Relaxed crystal structures

K2HgGeSe4 (I-42m), relaxed in r2SCAN+rVV10:
{"group": "I-42m", "cell": {"a": 7.939, "c": 6.871}, "sites": [["K", "4c", 0, 0.5, 0], ["Hg", "2a", 0, 0, 0], ["Ge", "2b", 0, 0, 0.5], ["Se", "8i", 0.1667, 0.1667, 0.2851]]}

Li2HgGeSe4 (Pmn21), relaxed in r2SCAN+rVV10:
{"group": "Pmn2_1", "cell": {"a": 8.14, "b": 7.101, "c": 6.747}, "sites": [["Li", "4b", 0.2533, 0.3249, 0], ["Hg", "2a", 0, 0.8519, -0.0036], ["Ge", "2a", 0, 0.1731, 0.4959], ["Se", "4b", 0.231, 0.3376, 0.3733], ["Se", "2a", 0, 0.8571, 0.3926], ["Se", "2a", 0, 0.1962, 0.845]]}

Li2ZnSiS4 (Pc), relaxed in r2SCAN+rVV10:
{"group": "Pn", "cell": {"a": 7.755, "b": 6.426, "c": 6.154, "beta": 89.73}, "sites": [["Li", "2a", 0.748, 0.3246, 0], ["Li", "2a", 0.0046, 0.8429, -0.0066], ["Zn", "2a", 0.2559, 0.3194, 0.002], ["Si", "2a", 0.003, 0.1785, 0.5009], ["S", "2a", 0.2322, 0.3202, 0.3806], ["S", "2a", 0.7769, 0.3333, 0.3894], ["S", "2a", 0.9977, 0.8649, 0.388], ["S", "2a", 0.0061, 0.1899, 0.8472]]}

Na2ZnSiS4 (I-4), relaxed in r2SCAN+rVV10:
{"group": "I-4", "cell": {"a": 6.301, "c": 8.692}, "sites": [["Na", "2a", 0, 0, 0], ["Na", "2c", 0, 0.5, 0.25], ["Zn", "2d", 0, 0.5, 0.75], ["Si", "2b", 0, 0, 0.5], ["S", "8g", 0.3202, 0.2722, 0.1257]]}

Cs2ZnSiS4 (C2), relaxed in r2SCAN+rVV10:
{"group": "C2", "cell": {"a": 7.288, "b": 12.097, "c": 5.818, "beta": 113.22}, "sites": [["Cs", "2a", 0, 0.36, 0], ["Cs", "2b", 0, 0.6504, 0.5], ["Si", "2a", 0, 0.0013, 0], ["Zn", "2b", 0, 0.0068, 0.5], ["S", "4c", 0.1792, 0.1025, 0.8684], ["S", "4c", 0.1771, 0.9033, 0.3153]]}

Rb2ZnSiS4 (C2), relaxed in r2SCAN+rVV10:
{"group": "C2", "cell": {"a": 7.16, "b": 11.465, "c": 5.758, "beta": 114.12}, "sites": [["Rb", "2a", 0, 0.36, 0], ["Rb", "2b", 0, 0.6435, 0.5], ["Si", "2a", 0, -0.0035, 0], ["Zn", "2b", 0, 0.0062, 0.5], ["S", "4c", 0.1871, 0.104, 0.8785], ["S", "4c", 0.1835, 0.8946, 0.3235]]}

Cs2ZnSiS4 (Imm2), relaxed in r2SCAN+rVV10:
{"group": "Imm2", "cell": {"a": 7.127, "b": 11.43, "c": 5.775}, "sites": [["Cs", "4d", 0, 0.3199, 0.97], ["Si", "2a", 0, 0, 0.248], ["Zn", "2a", 0, 0, 0.752], ["S", "4c", 0.2399, 0, 0.0286], ["S", "4d", 0, 0.1485, 0.4742]]}
